Relaxed structures: amorphous SiO2/HfO2 with an oxide layer of 75% Y and 25% Ag

Each slab has the added oxide between SiO2 below and HfO2 above. Learned potentials melted, quenched and relaxed it. DFT then relaxed only its middle, for up to 12 steps.

A slab (Ag2Hf24O106Si24Y6), relaxed in r2SCAN:
162
Lattice="10.5 0 0 0 10.5 0 0 0 29" pbc="T T F"
O 4.412 6.795 5.192
O 7.144 5.593 5.293
O 6.762 8.245 5.332
O 9.366 8.758 5.34
O 7.743 0.365 5.526
O 1.712 7.989 5.522
O 1.966 5.513 5.728
Si 6.051 6.814 5.707
O 9.973 4.476 5.775
Si 2.872 6.86 5.913
Si 7.913 9.271 5.921
O 7.751 3.126 6.071
Si 8.308 4.665 6.097
O 5.55 1.588 6.202
Si 0.274 8.526 6.16
Si 7.18 1.645 6.401
Si 0.908 4.649 6.634
O 0.64 10.018 6.651
O 3.124 0.401 6.753
O 1.903 3.441 7.157
Si 4.538 0.977 7.32
O 5.881 6.712 7.319
O 10.245 7.582 7.36
O 8.402 5.485 7.494
O 3.268 7.054 7.49
Si 1.796 0.036 7.622
O 7.734 9.245 7.569
O 4.245 4.676 7.695
O 7.498 1.3 7.979
O 0.429 5.288 8.066
Si 4.544 6.226 8.077
Si 9.655 6.299 8.145
Si 3.195 3.532 8.169
O 5.365 10.351 8.17
O 4.045 2.17 8.278
O 1.057 1.199 8.517
Si 6.973 10.341 8.528
O 2.264 9.379 8.668
O 4.697 6.544 9.623
O 2.793 3.9 9.704
O 9.371 6.655 9.65
O 9.847 10.08 9.894
Si 0.412 0.849 9.994
O 7.217 10.138 10.092
Si 2.457 9.458 10.31
Ag 1.204 5.631 10.723
O 7.062 5.94 10.711
O 1.727 0.331 10.798
O 10.114 2.029 10.768
O 3.99 9.358 10.864
Si 8.603 9.757 10.908
Si 5.46 6.05 10.965
Si 8.465 6.675 10.99
O 1.655 8.29 11.142
Si 3.464 3.662 11.23
O 4.766 4.678 11.392
O 8.386 8.24 11.369
O 4.026 2.201 11.452
O 7.504 2.403 11.74
Si 8.989 1.894 12.005
O 5.295 7.239 12.02
O 9.353 5.892 12.066
O 8.751 0.228 12.18
O 2.267 4.125 12.204
Y 5.717 1.317 12.332
Si 4.576 8.664 12.263
Si 1.737 8.238 12.81
O 5.602 9.652 12.972
O 1.073 6.806 13.105
O 3.299 8.308 13.199
O 9.581 2.435 13.387
Si 10.044 6.359 13.493
O 0.99 9.388 13.622
O 1.924 1.349 13.918
Y 1.107 3.376 13.884
O 10.201 4.99 14.323
O 9.175 7.428 14.256
O 5.657 1.788 14.398
Si 1.089 0.164 14.675
Ag 6.473 8.372 14.729
Y 7.92 1.761 15.057
O 10.064 0.343 15.166
Y 3.61 1.67 15.543
O 2.202 3.354 15.819
O 2.089 10.467 15.959
Y 9.272 8.856 16.067
O 7.521 0.038 16.215
Y 9.08 5.543 16.154
O 7.469 7.136 16.246
O 7.873 3.433 16.337
O 0.147 7.094 16.564
O 3.214 1.689 17.675
O 0.128 4.811 17.769
O 2.722 5.452 17.824
O 0.57 1.826 17.921
O 5.924 1.829 17.894
Hf 1.804 3.575 17.862
O 2.766 8.728 17.923
O 0.199 9.237 17.86
O 5.589 5.314 17.955
Hf 1.569 7.105 18.007
O 5.584 8.817 17.967
O 8.137 8.786 18.044
Hf 1.788 0.068 18.122
Hf 6.875 3.702 18.146
O 8.088 5.395 18.105
Hf 6.858 10.428 18.129
Hf 6.938 7.1 18.291
O 8.488 0.351 19.297
Hf 4.428 1.808 19.432
O 8.46 3.337 19.37
O 3.195 3.517 19.42
Hf 4.192 5.352 19.44
Hf 9.843 1.858 19.519
Hf 9.59 5.246 19.481
Hf 4.206 8.755 19.486
Hf 9.555 8.894 19.485
O 3.2 0.096 19.626
O 0.438 7.049 19.705
O 3.131 7.049 19.738
O 8.454 7.098 19.763
O 5.723 0.097 19.917
O 5.702 3.545 19.918
O 5.655 7.076 19.933
O 0.516 0.079 19.951
O 0.497 3.605 19.959
O 4.574 1.827 21.595
O 9.828 1.825 21.571
O 4.574 5.326 21.594
O 9.827 5.324 21.571
O 4.573 8.825 21.595
O 9.827 8.825 21.571
O 1.856 1.819 21.78
O 7.101 1.828 21.779
O 1.855 5.32 21.778
O 7.101 5.325 21.779
O 1.856 8.821 21.781
O 7.099 8.826 21.781
Hf 0.742 0.07 22.059
Hf 5.986 0.077 22.076
Hf 0.742 3.57 22.056
Hf 5.986 3.576 22.077
Hf 0.741 7.071 22.056
Hf 5.986 7.075 22.077
Hf 3.322 1.819 23.178
Hf 8.579 1.825 23.159
Hf 3.321 5.32 23.176
Hf 8.579 5.324 23.159
Hf 3.322 8.82 23.178
Hf 8.578 8.824 23.159
O 9.869 0.075 23.527
O 9.872 3.572 23.527
O 9.871 7.075 23.526
O 2.173 0.07 23.599
O 4.617 0.074 23.551
O 7.43 0.078 23.594
O 2.174 3.57 23.594
O 4.617 3.573 23.552
O 7.432 3.577 23.595
O 2.174 7.069 23.595
O 4.617 7.071 23.551
O 7.432 7.074 23.593

A slab (Ag2Hf24O106Si24Y6), relaxed in r2SCAN:
162
Lattice="10.5 0 0 0 10.5 0 0 0 29" pbc="T T F"
O 4.008 6.889 5.306
O 0.987 2.714 5.444
O 1.86 5.415 5.432
O 1.375 8.033 5.49
O 0.278 0.039 5.636
O 5.607 4.732 5.676
O 6.736 7.254 5.691
O 9.162 8.438 5.844
Si 2.464 6.873 5.903
O 5.872 1.86 6.027
Si 5.41 6.345 6
Si 0.933 4.253 6.065
Si 0.179 8.973 6.143
O 9.908 4.815 6.171
Si 1.073 1.298 6.295
O 6.916 9.828 6.289
O 2.594 0.757 6.517
Si 6.163 3.413 6.493
O 7.766 3.491 6.512
Si 7.649 8.38 6.481
Si 6.219 0.589 7.024
Si 8.824 4.387 7.311
O 2.664 7.051 7.523
O 1.383 4.031 7.595
O 5.21 6.527 7.599
O 4.829 0.07 7.72
O 0.377 8.959 7.741
O 0.527 1.597 7.825
Si 3.307 0.58 7.972
O 5.564 3.476 7.994
O 8.032 5.595 7.991
O 7.292 1.156 8.136
O 7.77 8.082 8.092
Si 3.836 6.4 8.45
O 3.392 2.081 8.594
Si 0.557 3.048 8.574
O 9.531 3.603 8.552
O 3.46 4.846 8.572
Si 4.21 3.451 8.858
O 2.446 10.055 8.934
Si 7.744 6.746 9.077
Si 1.02 9.374 9.128
O 4.029 7.365 9.754
O 1.039 7.974 9.948
Y 7.596 0.408 10.025
O 6.45 6.861 10.025
O 6.063 9.452 10.029
O 0.151 10.497 9.97
O 0.857 2.668 10.113
O 8.865 6.375 10.22
O 4.587 3.369 10.424
Si 5.39 8.048 10.455
Si 0.432 1.33 10.916
O 6.435 1.602 11.318
Si 0.82 7.943 11.532
O 9.409 1.344 11.563
Si 5.353 2.793 11.761
Si 8.905 6.469 11.842
O 9.759 7.916 11.971
O 5.068 8.367 12.016
O 1.482 1.231 12.135
O 1.504 9.253 12.069
O 1.532 6.706 12.326
O 6.001 4.041 12.51
O 9.924 5.343 12.525
O 4.422 1.845 12.719
O 7.636 6.716 12.768
O 7.879 10.013 12.837
Y 5.514 10.484 12.834
Si 8.977 0.689 13.026
Ag 3.52 7.328 13.136
Si 1.435 10.446 13.146
Si 0.596 5.997 13.513
O 10.348 0.028 13.721
O 8.235 1.855 13.814
O 2.707 10.109 14.036
Y 6.104 5.403 14.129
Y 8.427 8.257 14.347
O 1.585 5.231 14.51
O 10.24 6.981 14.497
Ag 3.899 2.188 15.045
O 4.619 7.098 15.052
O 5.387 10.327 15.056
Si 8.358 2.652 15.216
O 4.41 4.389 15.179
O 9.777 3.342 15.314
O 7.269 3.892 15.425
O 7.603 6.58 15.451
Hf 3.181 5.778 15.734
Hf 3.672 9.414 15.774
Y 9.417 5.334 15.942
O 7.636 9.125 16.222
O 2.444 7.829 16.32
O 7.751 1.676 16.354
O 2.666 0.413 16.475
Hf 6.652 0.142 16.997
Hf 6.55 3.676 17.441
Y 6.72 7.266 17.354
O 5.316 1.968 17.477
O 5.074 9.125 17.459
O 10.279 1.778 17.603
O 5.475 5.419 17.607
O 0.099 6.078 17.608
O 8.123 5.111 17.747
O 2.804 5.49 17.671
O 0.078 9.125 17.709
Hf 1.274 0.537 17.923
Hf 1.458 7.557 18.104
O 7.889 0.014 18.648
O 2.394 9.458 18.71
O 2.425 1.866 18.865
O 7.5 2.877 18.931
O 8.171 7.465 18.949
Hf 4.268 1.976 19.24
Hf 9.262 2.084 19.225
Hf 4.152 5.654 19.177
Hf 9.402 5.722 19.197
Hf 9.252 9.149 19.216
Hf 4.149 8.927 19.345
O 2.888 7.223 19.504
O 5.384 7.266 19.64
O 4.958 3.818 19.689
O 10.175 3.858 19.713
O 5.079 0.228 19.768
O 10.458 0.338 19.781
O 0.096 7.382 19.79
O 4.039 2.055 21.41
O 9.29 2.058 21.399
O 4.039 5.554 21.41
O 9.293 5.56 21.396
O 4.035 9.062 21.411
O 9.289 9.069 21.396
O 1.321 2.059 21.602
O 6.567 2.056 21.604
O 1.322 5.557 21.598
O 6.567 5.559 21.596
O 1.319 9.061 21.603
O 6.565 9.059 21.597
Hf 0.205 0.311 21.884
Hf 5.451 0.308 21.893
Hf 0.207 3.807 21.881
Hf 5.454 3.807 21.89
Hf 0.208 7.308 21.879
Hf 5.453 7.308 21.891
Hf 2.791 2.056 22.996
Hf 8.045 2.057 22.987
Hf 2.79 5.554 22.994
Hf 8.044 5.559 22.981
Hf 2.789 9.058 22.997
Hf 8.042 9.06 22.982
O 9.34 7.311 23.349
O 1.643 0.309 23.417
O 4.087 0.307 23.372
O 6.897 0.306 23.415
O 9.338 0.311 23.359
O 1.643 3.808 23.417
O 4.087 3.804 23.366
O 6.898 3.812 23.412
O 9.338 3.81 23.352
O 1.646 7.306 23.412
O 4.088 7.307 23.366
O 6.899 7.31 23.41

A slab (Ag2Hf24O106Si24Y6), relaxed in r2SCAN:
162
Lattice="10.5 0 0 0 10.5 0 0 0 29" pbc="T T F"
O 7.545 0.778 5.204
O 10.329 0.141 5.32
O 1.851 8.677 5.432
O 4.796 1.503 5.548
O 2.401 5.958 5.65
O 2.276 0.732 5.698
O 6.737 3.185 5.716
Si 8.825 0.057 5.932
O 4.416 7.71 5.933
O 8.548 8.969 5.927
Si 6.364 1.635 5.961
Si 1.202 10.078 6.025
O 6.147 5.694 6.128
Si 2.773 7.508 6.085
O 2.776 3.269 6.208
Si 3.366 1.736 6.315
Si 2.027 4.667 6.618
O 0.393 4.509 6.664
Si 6.69 4.343 6.828
O 9.346 6.672 6.869
Si 5.548 6.995 6.889
Si 8.456 7.984 7.193
O 8.212 4.478 7.371
O 6.854 7.806 7.401
O 8.913 0.657 7.465
O 6.475 1.238 7.543
Si 9.656 5.201 7.479
O 0.888 9.844 7.616
O 2.497 7.604 7.685
O 3.584 1.217 7.83
O 5.593 3.934 7.971
O 2.55 5.073 8.106
O 4.798 6.534 8.25
Si 7.773 1.135 8.527
O 9.142 8.653 8.498
Si 3.217 6.475 8.596
Si 0.05 9.358 8.918
O 10.115 5.268 9.027
O 5.072 9.796 9.126
Si 4.265 0.688 9.181
O 8.131 2.469 9.353
Si 5.183 3.481 9.487
O 7.508 10.49 9.6
O 5.249 1.885 9.712
O 10.234 0.239 9.831
O 3.713 3.828 10.056
O 3.067 0.446 10.245
O 3.076 6.611 10.182
Si 6.312 9.607 10.21
O 0.659 8.621 10.251
O 6.397 4.134 10.398
O 6.734 8.104 10.438
O 1.037 3.751 10.636
Si 10.34 4.856 10.572
Si 7.732 3.165 10.764
O 8.849 4.326 11.025
Si 2.563 3.67 11.223
Si 0.055 9.89 11.187
Y 6.967 6.298 11.412
O 5.811 10.398 11.547
O 0.035 6.072 11.607
Si 2.782 0.663 11.803
Si 3.456 6.339 11.776
O 2.773 2.268 12.047
O 5.023 6.112 12.037
O 1.288 0.025 12.099
O 7.42 2.385 12.091
O 2.767 4.901 12.214
O 9.36 9.55 12.164
O 2.842 7.502 12.645
O 3.676 10.285 12.876
O 8.33 6.577 13.044
Si 5.433 10.279 13.114
Si 9.922 6.215 13.151
Ag 5.808 3.27 13.739
O 6.416 9.102 13.682
Y 1.847 8.871 13.797
Ag 8.536 2.818 13.851
O 10.475 7.548 13.897
O 10.345 4.875 13.956
Hf 8.536 9.135 13.971
O 5.467 0.977 14.174
O 8.281 0.418 14.811
O 10.479 9.795 14.843
O 2.213 7.874 15.63
O 1.341 2.005 15.722
Hf 0.552 4.039 15.682
O 8.272 8.074 15.743
O 9.403 2.858 15.835
O 2.71 4.632 15.798
Hf 10.034 0.867 16.063
Y 6.507 0.967 16.14
O 5.746 2.983 16.075
Y 0.026 7.949 16.288
Hf 3.436 6.492 16.384
O 5.377 5.683 16.494
Y 3.266 2.625 16.695
O 0.284 5.805 16.666
Hf 6.695 7.249 16.713
O 4.901 8.182 16.738
O 8.379 0.55 17.39
O 0.531 10.064 17.382
O 7.763 5.629 17.525
O 4.704 0.696 17.611
O 1.088 3.723 17.728
Hf 6.197 4.148 17.694
O 2.754 6.719 18.16
O 4.439 3.513 18.358
Hf 0.993 5.698 18.608
O 0.107 7.588 18.579
O 6.823 7.827 18.607
O 6.729 2.385 18.702
Y 4.673 8.978 18.806
O 2.748 1.707 19.036
Hf 0.812 9.311 19.173
Hf 8.217 1.058 19.28
O 9.808 2.143 19.3
Hf 4.785 1.735 19.354
Hf 1.187 2.771 19.442
Hf 7.945 6.282 19.427
O 6.439 5.06 19.684
O 9.714 5.258 19.703
O 2.736 9.625 19.689
O 6.108 0.01 19.758
O 2.204 4.57 19.795
O 9.582 10.029 19.81
O 0.939 3.327 21.38
O 4.44 3.326 21.377
O 7.942 3.329 21.375
O 0.932 8.578 21.372
O 4.441 8.577 21.372
O 7.951 8.579 21.372
O 0.939 0.605 21.567
O 4.44 0.602 21.568
O 7.942 0.605 21.564
O 0.938 5.853 21.568
O 4.439 5.851 21.569
O 7.94 5.854 21.564
Hf 2.687 4.737 21.862
Hf 6.19 4.738 21.859
Hf 9.688 4.736 21.86
Hf 2.687 9.991 21.856
Hf 6.193 9.989 21.854
Hf 9.69 9.986 21.858
Hf 0.939 2.071 22.962
Hf 4.441 2.074 22.959
Hf 7.942 2.072 22.957
Hf 0.937 7.325 22.956
Hf 4.44 7.324 22.956
Hf 7.942 7.324 22.955
O 2.69 3.367 23.335
O 6.192 3.366 23.33
O 9.686 3.364 23.334
O 2.686 8.617 23.324
O 6.192 8.617 23.324
O 9.691 8.616 23.335
O 2.689 0.925 23.383
O 6.191 0.925 23.382
O 9.69 0.921 23.385
O 2.688 6.178 23.384
O 6.19 6.176 23.383
O 9.687 6.173 23.384

A slab (Ag2Hf24O106Si24Y6), relaxed in r2SCAN:
162
Lattice="10.5 0 0 0 10.5 0 0 0 29" pbc="T T F"
O 3.939 5.173 5.477
O 6.318 6.711 5.454
O 8.316 8.392 5.633
O 1.421 1.264 5.708
O 9.181 1.003 5.774
O 1.202 4.577 5.773
O 3.978 0.631 5.909
O 5.67 9.144 5.941
O 0.269 9.429 5.909
O 8.992 4.563 5.971
O 10.44 6.802 5.98
O 6.534 1.057 6.133
Si 5.37 5.598 6.146
Si 6.825 8.054 6.215
Si 0.126 0.5 6.292
O 6.305 4.277 6.302
Si 9.786 8.22 6.339
Si 2.709 4.539 6.365
Si 10.389 5.257 6.453
Si 5.329 0.082 6.583
Si 2.78 1.459 6.577
O 3.137 3.019 6.662
Si 7.97 1.132 6.856
Si 7.769 4.099 6.961
O 8.038 2.604 7.491
O 4.993 6.322 7.547
O 2.613 5.385 7.749
O 7.034 8.044 7.844
O 0.086 0.824 7.904
O 9.595 8.329 7.955
O 8.042 10.459 7.968
O 2.591 0.856 8.078
O 10.423 5.112 8.088
O 5.168 0.045 8.206
O 7.86 4.992 8.31
Si 8.206 8.943 8.533
Si 3.793 6.082 8.59
Si 1.27 0.757 9.005
Si 9.235 4.966 9.18
O 3.244 7.409 9.385
Si 5.016 0.296 9.769
O 4.478 5.24 9.787
O 0.898 9.972 9.921
O 4.382 1.765 10.036
O 1.655 1.921 10.135
O 8.931 6.233 10.107
O 8.395 8.793 10.121
O 3.767 9.84 10.14
O 9.075 3.745 10.221
O 6.358 0.016 10.53
Si 3.6 8.346 10.675
Si 3.087 2.138 10.921
Si 8.999 7.498 11.037
O 6.335 3.998 11.114
O 0.091 7.748 11.093
Si 4.804 4.588 11.232
Si 0.821 9.157 11.336
O 3.46 3.621 11.404
Y 8.207 0.096 11.515
Si 7.916 3.622 11.451
O 4.712 7.97 11.735
O 8.068 2.091 11.815
O 2.319 8.646 11.767
O 3.037 1.27 12.33
O 8.186 7.613 12.387
O 10.452 9.94 12.439
O 4.662 5.41 12.622
O 8.414 4.575 12.673
Ag 0.037 4.228 13.148
O 5.388 0.598 13.32
Y 3.929 8.656 13.591
O 7.842 10.165 13.594
Si 3.957 1.363 13.667
Y 7.902 6.177 14.073
O 10.058 6.803 14.124
Si 6.754 0.63 14.226
O 1.894 4.719 14.164
O 4.164 2.81 14.309
O 7.228 2.118 14.445
Hf 3.913 4.812 14.392
Y 9.706 9.165 14.494
O 3.419 0.274 14.76
O 2.967 7.136 14.79
O 6.028 4.94 14.971
O 5.435 8.058 15.06
Hf 1.105 6.316 15.189
Ag 1.449 0.6 15.418
O 7.992 8.126 15.572
O 6.385 10.452 15.699
O 9.925 0.514 15.805
Hf 7.039 3.453 15.793
O 8.65 4.618 15.835
Si 6.585 8.803 15.927
O 0.571 8.213 16.032
O 3.587 5.199 16.437
Y 4.11 7.374 16.928
O 0.452 5.705 16.986
O 5.681 2.779 17.134
Y 4.459 0.798 17.164
O 3.216 9.466 17.301
O 8.264 2.54 17.426
O 5.971 8.672 17.415
O 3.13 2.46 17.527
Hf 9.552 4.389 17.664
Hf 10.069 7.72 17.693
Hf 9.726 0.826 17.803
O 9.141 9.423 17.907
Hf 4.408 4.181 18.003
O 5.497 6.006 18.007
O 8.642 6.256 18.133
O 0.338 2.917 18.153
O 1.02 0.486 18.645
O 6.05 0.594 18.821
O 1.041 7.948 18.932
Hf 2.004 2.349 19.148
Hf 2.313 9.434 19.067
Hf 7.147 2.318 19.166
Hf 7.03 5.801 19.316
O 6.004 3.996 19.378
O 4.036 8.178 19.43
Hf 5.939 9.133 19.392
O 3.141 4.076 19.54
O 8.516 4.172 19.513
O 3.359 0.732 19.583
O 8.662 1.029 19.575
O 7.204 7.747 19.81
O 5.069 2.476 21.209
O 10.318 2.476 21.206
O 5.069 5.981 21.208
O 10.319 5.985 21.204
O 5.069 9.482 21.208
O 10.32 9.483 21.205
O 2.541 2.486 21.402
O 7.791 2.487 21.402
O 2.542 5.985 21.403
O 7.79 5.986 21.4
O 2.541 9.484 21.401
O 7.793 9.484 21.401
Hf 3.657 0.735 21.691
Hf 8.907 0.735 21.689
Hf 3.656 4.236 21.695
Hf 8.905 4.237 21.691
Hf 3.656 7.736 21.692
Hf 8.907 7.735 21.689
Hf 1.071 2.482 22.791
Hf 6.321 2.483 22.793
Hf 1.07 5.984 22.79
Hf 6.322 5.984 22.793
Hf 1.071 9.484 22.79
Hf 6.323 9.483 22.792
O 2.218 0.734 23.215
O 5.029 0.736 23.164
O 7.469 0.734 23.215
O 10.277 0.735 23.162
O 2.219 4.234 23.218
O 5.028 4.234 23.166
O 7.469 4.236 23.218
O 10.278 4.236 23.16
O 2.219 7.734 23.216
O 5.028 7.738 23.164
O 7.47 7.733 23.216
O 10.277 7.736 23.162

A slab (Ag2Hf24O106Si24Y6), relaxed in r2SCAN:
162
Lattice="10.5 0 0 0 10.5 0 0 0 29" pbc="T T F"
O 1.486 5.811 5.042
O 1.448 0.438 5.336
O 2.027 2.975 5.298
O 0.643 8.482 5.399
O 9.312 0.175 5.717
O 3.98 1.221 5.713
O 10.128 4.132 5.795
Si 1.259 4.335 5.756
O 6.756 0.891 5.879
Si 2.407 1.551 6.032
Si 1.515 7.2 5.951
O 5.111 9.277 5.96
Si 0.287 9.986 5.958
O 3.102 7.544 6.165
Si 5.26 0.381 6.284
Si 8.188 0.898 6.691
Si 4.492 8.036 6.843
O 8.543 2.497 7.018
O 7.865 5.227 6.972
O 5.612 6.841 7.039
Si 9.067 4.085 7.051
O 1.867 4.511 7.259
O 0.76 6.857 7.357
O 0.387 9.993 7.581
O 2.063 1.444 7.662
Si 6.961 6.324 7.837
O 5.217 0.581 7.885
O 8.077 10.421 8.036
Si 0.943 5.465 8.179
O 10.018 4.666 8.302
O 7.754 7.709 8.27
O 4.125 8.691 8.3
Si 0.948 0.635 8.582
O 10.334 1.827 8.985
Si 7.722 9.17 9.006
Si 4.861 9.972 8.993
O 6.506 5.436 9.102
O 8.162 3.383 9.642
O 1.623 5.718 9.589
O 6.245 9.361 9.562
Si 9.734 3.067 9.815
O 1.424 10.493 9.951
O 4.148 0.109 10.252
Si 7.077 4.487 10.28
O 8.722 9.247 10.263
O 10.192 7.154 10.568
Si 1.249 6.747 10.785
O 2.157 8.091 10.766
O 5.851 3.715 10.958
O 10.442 3.583 11.077
O 7.875 5.445 11.286
Si 1.669 9.573 11.28
Si 9.503 8.392 11.377
Si 4.333 0.229 11.894
O 0.214 9.291 11.985
O 4.427 1.852 12.157
O 1.334 5.968 12.18
O 2.764 10.239 12.27
Si 5.65 2.897 12.373
O 8.489 7.748 12.503
O 5.478 9.903 12.584
Si 8.006 6.147 12.748
O 7.031 2.264 12.843
O 3.781 5.788 12.95
O 0.463 1.543 13.298
Y 10.457 3.677 13.297
O 6.478 6.412 13.317
Si 2.266 6.063 13.524
O 5.365 3.983 13.582
O 8.988 5.316 13.658
O 8.572 0.141 13.809
Si 5.137 5.568 13.812
Y 6.997 9.178 14.136
O 2.374 7.503 14.201
Si 9.88 0.922 14.367
O 1.536 4.909 14.426
Ag 2.33 0.715 14.468
Hf 7.126 2.047 14.884
O 9.226 2.386 14.878
O 5.018 1.612 15.046
O 4.878 6.084 15.322
O 5.147 8.975 15.304
O 0.138 0.078 15.515
Ag 3.461 2.994 15.589
Hf 3.598 7.801 15.797
O 7.006 0.32 15.992
O 6.966 3.492 16.127
O 7.646 8.177 16.054
O 2.984 9.687 16.312
Hf 4.819 0.198 16.448
Y 0.68 5.108 16.678
O 2.045 6.881 16.807
O 1.743 3.312 16.859
Y 6.487 6.518 17.081
Y 1.021 9.657 17.252
Hf 7.811 9.534 17.582
O 4.474 7.45 17.743
O 9.445 4.455 17.884
O 9.677 8.65 17.937
O 3.985 1.353 17.992
Y 7.728 3.089 18.105
O 5.805 10.093 18.132
O 8.713 0.939 18.234
O 3.526 4.553 18.495
O 1.189 0.825 18.574
Hf 2.465 2.594 18.597
O 6.497 5.045 18.642
Hf 2.81 6.619 18.732
O 7.082 7.918 18.669
O 1.074 5.601 18.89
O 1.594 8.212 19.216
O 6.178 2.636 19.54
Hf 10.079 1.208 19.727
Hf 5.179 0.906 19.802
O 0.928 2.956 19.838
Hf 5.046 4.373 19.788
Hf 10.149 4.553 19.796
Hf 10.211 8.041 19.787
Hf 5.502 8.469 19.873
O 8.932 2.895 20.22
O 3.942 9.767 20.238
O 3.774 2.678 20.297
O 9.242 6.345 20.303
O 4.182 6.421 20.266
O 9.486 9.831 20.323
O 6.538 9.984 20.453
O 5.09 1.083 21.943
O 10.337 1.093 21.931
O 5.094 4.586 21.941
O 10.339 4.59 21.935
O 5.094 8.078 21.946
O 10.341 8.087 21.936
O 2.563 1.079 22.127
O 7.81 1.093 22.135
O 2.564 4.578 22.129
O 7.812 4.595 22.14
O 2.568 8.077 22.134
O 7.812 8.09 22.138
Hf 3.68 2.83 22.42
Hf 8.925 2.843 22.42
Hf 3.682 6.326 22.424
Hf 8.927 6.342 22.424
Hf 3.68 9.829 22.425
Hf 8.925 9.842 22.418
Hf 1.09 1.081 23.515
Hf 6.341 1.088 23.529
Hf 1.091 4.579 23.518
Hf 6.341 4.588 23.53
Hf 1.092 8.079 23.519
Hf 6.343 8.086 23.533
O 2.239 2.827 23.942
O 5.047 2.838 23.898
O 10.298 2.838 23.891
O 2.236 6.326 23.943
O 5.044 6.33 23.906
O 10.296 6.337 23.897
O 2.235 9.829 23.942
O 5.044 9.835 23.904
O 7.487 9.84 23.948
O 10.294 9.842 23.889
O 7.49 2.84 23.951
O 7.489 6.342 23.956

A slab (Ag2Hf24O106Si24Y6), relaxed in r2SCAN:
162
Lattice="10.5 0 0 0 10.5 0 0 0 29" pbc="T T F"
O 1.109 0.936 5.347
O 3.78 10.468 5.268
O 6.567 9.819 5.527
O 9.047 0.356 5.557
O 8.426 7.992 5.685
Si 2.573 0.771 6.027
Si 8.095 9.594 6.059
Si 10.237 1.318 6.182
O 10.096 2.97 6.192
O 6.473 6.124 6.184
Si 5.128 10.182 6.192
O 3.135 2.263 6.366
O 8.878 5.301 6.431
Si 7.968 6.648 6.541
O 5.051 3.951 6.711
O 5.435 1.147 6.874
O 4.681 8.892 7.077
Si 4.541 2.48 7.162
Si 9.962 4.317 7.154
Si 5.628 5.337 7.334
O 0.673 5.413 7.433
O 2.347 10.496 7.463
O 10.433 0.871 7.736
O 8.275 9.634 7.672
O 4.578 6.407 7.942
O 2.32 7.533 7.852
O 7.896 7.128 8.11
Si 3.906 7.888 8.091
Si 0.96 6.769 8.327
O 10.276 7.886 8.315
O 6.603 4.826 8.533
Si 1.273 0.52 8.567
O 9.624 3.639 8.601
Si 8.754 8.41 8.623
O 4.354 2.448 8.768
O 1.914 1.748 9.403
O 4.085 8.466 9.603
O 0.96 9.862 9.687
Si 3.186 2.652 9.868
O 1.02 6.376 9.874
O 2.73 4.164 10.022
Si 6.785 5.009 10.129
O 8.45 8.881 10.12
Si 9.59 3.683 10.215
O 8.322 4.683 10.585
O 6.55 6.543 10.643
O 9.117 2.221 10.824
Si 1.825 5.301 10.816
O 5.773 4.056 10.941
O 0.444 4.153 10.866
O 3.287 6.296 10.924
Si 3.664 7.819 11.041
O 3.927 2.187 11.262
Si 1.135 9.609 11.279
O 6.583 1.654 11.509
O 2.441 8.727 11.681
Si 8.748 9.067 11.669
Si 5.38 2.734 11.8
Si 8.132 1.613 11.947
O 10.334 8.747 11.942
O 1.17 0.537 11.99
Si 6.333 7.159 12.123
O 4.94 8.01 12.103
O 8.467 0.039 12.274
O 1.524 5.663 12.431
O 7.633 8.185 12.499
Ag 8.497 5.33 13.035
O 6.449 6.014 13.247
O 8.32 2.322 13.398
O 5.374 3.031 13.378
Hf 2.026 1.305 13.572
O 2.158 3.319 13.605
O 10.201 4.098 13.573
O 3.891 0.722 13.657
Si 1.276 4.671 13.686
Si 9.461 2.903 14.41
Y 0.86 7.764 14.635
O 1.659 9.946 14.645
O 0.049 1.729 14.705
O 1.293 5.674 14.936
Y 7.4 9.378 14.878
Hf 4.757 2.113 15.038
O 5.811 8.009 15.031
Y 4.09 9.438 15.079
O 5.887 0.449 15.262
O 9.258 8.092 15.258
Y 5.933 5.792 15.374
O 2.858 1.673 15.727
O 8.733 3.602 15.659
O 4.494 4.162 15.677
O 2.697 7.918 16.03
Y 1.024 0.681 16.38
O 7.44 5.673 17.109
O 7.519 9.566 17.193
O 5.011 2.422 17.435
Y 8.765 7.591 17.413
O 10.106 2.085 17.547
O 10.048 5.747 17.54
O 4.906 5.986 17.484
O 4.732 9.055 17.456
O 10.164 9.607 17.463
Ag 3.702 0.502 17.629
Hf 3.784 4.09 17.595
Hf 8.72 4.078 17.628
O 7.601 2.27 17.689
Hf 3.471 7.443 17.807
Hf 8.587 0.579 18.026
O 2.437 5.62 18.101
O 2.234 3.053 18.261
O 1.714 0.457 18.625
O 7.194 7.628 19.046
O 1.927 7.859 19.014
Hf 5.985 9.316 19.049
Hf 6.104 2.309 19.114
Hf 6.208 5.872 19.087
Hf 0.737 5.952 19.081
Hf 0.777 2.265 19.172
O 7.353 4.188 19.24
Hf 0.669 9.359 19.2
O 7.231 0.463 19.433
O 4.762 4.113 19.48
O 10.197 4.077 19.497
O 9.958 7.601 19.523
O 4.698 7.574 19.616
O 4.799 0.601 19.655
O 9.887 0.564 19.671
O 0.642 2.34 21.247
O 0.645 5.837 21.245
O 0.644 9.338 21.247
O 5.895 2.341 21.252
O 5.894 5.842 21.253
O 5.898 9.338 21.251
O 3.37 2.343 21.449
O 8.615 2.342 21.44
O 3.368 5.844 21.447
O 8.617 5.844 21.44
O 3.367 9.345 21.448
O 8.619 9.342 21.441
Hf 4.483 0.593 21.74
Hf 9.732 0.593 21.728
Hf 4.484 4.095 21.737
Hf 9.732 4.093 21.726
Hf 4.481 7.595 21.739
Hf 9.734 7.593 21.727
Hf 1.896 2.342 22.833
Hf 7.149 2.34 22.834
Hf 1.895 5.84 22.833
Hf 7.151 5.843 22.834
Hf 1.894 9.341 22.834
Hf 7.151 9.339 22.834
O 0.603 0.592 23.202
O 5.857 0.591 23.209
O 0.602 4.093 23.201
O 5.856 4.095 23.209
O 0.602 7.592 23.202
O 5.856 7.597 23.209
O 3.043 0.593 23.264
O 8.299 0.591 23.256
O 3.044 4.093 23.261
O 8.297 4.093 23.253
O 3.042 7.593 23.262
O 8.299 7.591 23.257
